Relaxed structures: I41/amd ScVO4(101) on Fd-3m Si(110)

2 cells of ScVO4(101) on 3 of Si(110), with [010] along [1-1-2]; the film is strained by +3.0% and −1.8% in the plane and −1.0% along its normal. The learned potential PET-MAD placed the film on the substrate, for up to three pairs of terminations. DFT then relaxed up to 6 Å on each side of the interface, with the rest of the substrate held and the rest of the film rigid, and the same atoms of each slab alone.

The interface (6 H, 64 O, 16 Sc, 72 Si and 16 V atoms), relaxed in r2SCAN+rVV10:
174
Lattice="3.8403 5.431 0 -7.6806 5.431 0 0 0 53.76" pbc="T T F"
H 0.008 2.223 6.62
H -5.749 4.58 6.62
H -1.909 4.58 6.62
H 1.932 4.58 6.62
H -3.832 7.654 6.62
H 0.008 7.654 6.62
Si 0.008 1.355 7.837
Si -5.753 5.451 7.836
Si -1.913 5.451 7.836
Si 1.927 5.451 7.836
Si -3.832 6.786 7.837
Si 0.008 6.786 7.837
Si -3.835 2.723 9.736
Si 0.006 2.723 9.736
Si -5.754 4.077 9.735
Si -1.914 4.077 9.735
Si 1.927 4.077 9.735
Si -3.835 8.154 9.736
Si 0.004 1.359 11.649
Si -5.758 5.435 11.65
Si -1.918 5.435 11.65
Si 1.922 5.435 11.65
Si -3.836 6.79 11.649
Si 0.004 6.79 11.649
Si -3.84 2.716 13.563
Si 0 2.716 13.563
Si -5.76 4.073 13.563
Si -1.92 4.073 13.563
Si 1.92 4.073 13.563
Si -3.84 8.146 13.563
Si 0 1.358 15.483
Si -5.76 5.431 15.483
Si -1.92 5.431 15.483
Si 1.92 5.431 15.483
Si -3.84 6.789 15.483
Si 0 6.789 15.483
Si -3.84 2.716 17.404
Si 0 2.716 17.404
Si -5.76 4.073 17.404
Si -1.92 4.073 17.404
Si 1.92 4.073 17.404
Si -3.84 8.146 17.404
Si 0 1.358 19.324
Si -5.76 5.431 19.324
Si -1.92 5.431 19.324
Si 1.92 5.431 19.324
Si -3.84 6.789 19.324
Si 0 6.789 19.324
Si -3.84 2.716 21.244
Si 0 2.716 21.244
Si -5.76 4.073 21.244
Si -1.92 4.073 21.244
Si 1.92 4.073 21.244
Si -3.84 8.146 21.244
Si 0 1.358 23.164
Si -5.76 5.431 23.164
Si -1.92 5.431 23.164
Si 1.92 5.431 23.164
Si -3.84 6.789 23.164
Si 0 6.789 23.164
Si 1.923 4.035 25.042
Si -1.938 9.485 25.042
Si 0.005 2.685 25.144
Si -3.838 2.762 25.053
Si -1.9 4.085 25.096
Si -3.842 8.107 25.128
Si 1.902 5.441 26.886
Si 0.036 6.811 26.937
Si -5.748 5.329 26.977
Si -1.886 5.51 26.986
Si 0.034 1.258 27.071
Si -3.889 6.767 27.11
Si -1.776 3.975 28.726
Si -3.779 2.825 28.772
Si 1.782 4.258 28.842
Si -4.011 8.316 28.915
Si -1.935 9.469 28.912
Si 0.111 2.627 29.001
O -1.721 4.547 30.345
O 0.537 7.673 30.332
O -4.523 7.744 30.471
O 0.211 2.065 30.626
Sc -5.72 6.043 30.81
Sc -0.165 5.842 30.91
O -1.95 7.132 31.118
O -3.601 10.316 31.109
V -3.045 3.805 31.52
V -4.856 9.343 31.539
O -4.317 4.936 31.788
O 1.353 4.86 31.829
V -0.021 1.847 32.562
O -6.185 6.439 32.785
V -1.886 7.18 32.779
O -0.466 6.18 32.915
O -2.449 3.351 32.99
O -4.576 8.842 33.117
O -1.199 1.046 33.473
O 0.132 3.24 33.524
O -1.76 8.715 33.524
O -3.204 6.522 33.635
Sc 1.054 5.109 33.923
Sc -4.817 5.208 33.918
Sc -1.595 2.904 34.961
Sc -3.556 8.365 34.956
O -6.578 4.855 35.226
O -0.802 4.816 35.295
O -5.036 6.926 35.288
O 0.76 6.89 35.266
O -3.664 4.346 35.487
O 2.142 4.327 35.488
O -0.102 1.91 36.063
V -6.403 6.319 36.093
V -0.643 6.319 36.093
O -2.023 7.341 36.063
O -2.033 3.189 37.194
V -3.41 4.216 37.169
V 2.351 4.216 37.169
O -3.953 8.62 37.194
O -6.129 6.121 37.741
O -0.369 6.121 37.741
O -4.725 3.568 38.041
O 1.035 3.568 38.041
O -3.269 5.698 38.015
O 2.491 5.698 38.015
Sc -0.518 2.168 38.317
Sc -2.439 7.599 38.317
Sc -5.065 5.373 39.438
Sc 0.695 5.373 39.438
O -2.316 1.844 39.745
O -0.856 3.97 39.708
O -4.237 7.275 39.745
O -2.776 9.401 39.708
O 0.544 1.425 40.016
O -1.377 6.855 40.016
V -2.172 3.327 40.587
O -3.552 4.35 40.557
O 2.208 4.35 40.557
V -4.092 8.758 40.587
V 0.821 1.225 41.662
O -5.483 5.628 41.688
O 0.278 5.628 41.688
V -1.099 6.656 41.662
O -1.899 3.129 42.234
O -3.819 8.56 42.234
O -0.534 0.594 42.482
O 0.987 2.706 42.485
O -2.455 6.025 42.482
O -0.933 8.137 42.485
Sc -3.935 4.589 42.831
Sc 1.825 4.589 42.831
Sc -0.886 2.42 43.9
Sc -2.806 7.851 43.9
O -5.743 4.256 44.214
O 0.018 4.256 44.214
O -4.244 6.391 44.201
O 1.516 6.391 44.201
O -2.938 3.881 44.66
O -4.858 9.312 44.66
O 0.627 1.343 44.877
O -1.293 6.774 44.877
V -5.619 5.766 44.992
V 0.141 5.766 44.992
O -1.241 2.669 46.305
V -2.673 3.688 46.333
O -3.161 8.1 46.305
V -4.593 9.119 46.333
O -5.518 5.702 46.626
O 0.242 5.702 46.626
Sc 0.345 1.551 46.855
Sc -1.575 6.982 46.855
O -3.967 2.936 47.133
O 1.793 2.936 47.133
O -2.394 5.154 47.141
O 3.367 5.154 47.141

The strained slab of I41/amd ScVO4(101) alone (64 O, 16 Sc and 16 V atoms), relaxed in r2SCAN+rVV10:
96
Lattice="3.8403 5.431 0 -7.6806 5.431 0 0 0 30.24" pbc="T T F"
O -3.169 2.384 6.865
O -1.593 4.604 6.874
O -5.09 7.815 6.865
O -3.514 10.035 6.874
Sc -5.914 5.993 7.142
Sc -0.153 5.993 7.142
O -0.047 1.843 7.379
O -1.967 7.274 7.379
V -2.896 3.856 7.665
O -4.328 4.872 7.692
O 1.433 4.872 7.692
V -4.816 9.287 7.665
V 0.057 1.775 9.013
V -1.863 7.206 9.013
O -6.19 6.196 9.132
O -0.43 6.196 9.132
O -2.633 3.66 9.341
O -4.553 9.091 9.341
O -1.323 1.145 9.79
O 0.169 3.291 9.787
O -3.244 6.576 9.79
O -1.751 8.722 9.787
Sc -4.671 5.114 10.113
Sc 1.09 5.114 10.113
Sc -1.654 2.966 11.155
Sc -3.574 8.398 11.155
O -6.555 4.833 11.533
O -0.795 4.833 11.533
O -5.016 6.928 11.525
O 0.744 6.928 11.525
O -3.634 4.355 11.745
O 2.126 4.355 11.745
O -0.089 1.916 12.31
V -6.39 6.324 12.34
V -0.63 6.324 12.34
O -2.01 7.347 12.31
O -2.02 3.194 13.441
V -3.397 4.222 13.415
V 2.364 4.222 13.415
O -3.94 8.625 13.441
O -6.116 6.126 13.988
O -0.356 6.126 13.988
O -4.712 3.574 14.288
O 1.048 3.574 14.288
O -3.256 5.704 14.262
O 2.504 5.704 14.262
Sc -0.505 2.174 14.563
Sc -2.425 7.604 14.563
Sc -5.052 5.378 15.685
Sc 0.708 5.378 15.685
O -2.303 1.849 15.992
O -0.843 3.975 15.955
O -4.223 7.28 15.992
O -2.763 9.406 15.955
O 0.557 1.43 16.263
O -1.364 6.861 16.263
V -2.159 3.333 16.833
O -3.539 4.355 16.804
O 2.221 4.355 16.804
V -4.079 8.764 16.833
V 0.834 1.23 17.909
O -5.47 5.633 17.935
O 0.291 5.633 17.935
V -1.086 6.661 17.909
O -1.886 3.135 18.481
O -3.806 8.566 18.481
O -0.521 0.6 18.728
O 1 2.711 18.732
O -2.442 6.03 18.728
O -0.92 8.142 18.732
Sc -3.922 4.594 19.078
Sc 1.838 4.595 19.078
Sc -0.873 2.425 20.147
Sc -2.793 7.856 20.147
O -4.231 6.396 20.448
O 1.529 6.396 20.448
O -5.73 4.262 20.461
O 0.031 4.262 20.461
O -2.925 3.887 20.907
O -4.845 9.318 20.907
O 0.64 1.348 21.123
O -1.28 6.779 21.123
V -5.606 5.771 21.239
V 0.154 5.771 21.239
O -1.228 2.674 22.552
V -2.66 3.693 22.58
O -3.148 8.105 22.552
V -4.58 9.124 22.58
O -5.505 5.708 22.872
O 0.255 5.708 22.872
Sc 0.358 1.556 23.102
Sc -1.562 6.987 23.102
O -3.954 2.941 23.379
O 1.806 2.941 23.379
O -2.381 5.159 23.388
O 3.38 5.159 23.388
